Crystal record: AgZnAlSe3 (Cc)

This crystal was derived from AgZnGaSe3 (Cm; itself a constructed crystal) by replacing Ga by Al, then rearranging the Zn and Al atoms into a pattern of space group Cc.

We optimised the atoms and lattice with plane-wave HSE06 in our DFT code, keeping the symmetry. For comparison we relaxed it with r2SCAN (our DFT code) and the machine-learned potential PET-OMAD-S.

Computing times, on virtual CPUs of a shared AMD EPYC server
Method | k-points | One run
HSE06 (our DFT code) | 5×5×4 | 1.9 min on 6 CPUs
HSE06 (VASP) | 2×2×2 | not given
r2SCAN (our DFT code) | 5×5×4 | 3 min on 1 CPU
DSH (our DFT code) | 3×3×2 | 89 s on 2 CPUs
PET-OMAD-S | n/a | under 1 s on 1 CPU
One run is the wall time to compute the 12-atom cell from scratch, at fixed geometry with those k-points, plus any analysis of its bands, orbitals and charges, which differs between methods. One run of DSH (our DFT code) leaves out the run for its permittivity. Semilocal runs correct the energies, forces and stresses of HSE06 (VASP) for a coarse k-mesh, and a single run's time leaves them out.

The crystal is monoclinic (Cc). Its primitive cell in POSCAR format:
AgZnAlSe3
1.0
2.0184 6.8082 -0.0108
-2.0185 4.2456 -5.3222
-4.0257 2.5593 5.3047
Zn Al Se Ag
2 2 6 2
Direct
0.33 0.3448 0.0059
0.1561 0.171 0.5059
0.8399 0.8249 0.4947
0.676 0.661 0.9947
0.0441 0.3108 0.8766
0.5542 0.8067 0.3624
0.4016 0.6122 0.8951
0.8887 0.0993 0.3951
0.6942 0.9467 0.8624
0.1901 0.4568 0.3766
0.9975 0.0002 0.999
0.5007 0.5035 0.499

Property | HSE06 | r2SCAN | PET-OMAD-S
Band gap (eV) | 1.69 | 1.21 | n/a
Formation energy (eV/atom) | −0.782 | −0.756 | −0.586
Volume per atom (Å³) | 24.30 | 24.02 | 23.55
Bulk modulus (GPa) | n/a | n/a | 59
Harmonic-mean electron mass (m_e) | n/a | 0.147 | n/a
Harmonic-mean hole mass (m_e) | n/a | 0.96 | n/a

In HSE06 the gap is indirect; the valence edge is mainly Se p and Ag d. Local-orbital PBEsol in the program GPAW disagrees on the band gap, giving 0.52 eV. PBEsol in our DFT code disagrees on the band gap, giving 0.59 eV.

At 0 K, PBEsol in our DFT code finds no imaginary vibration at the zone centre.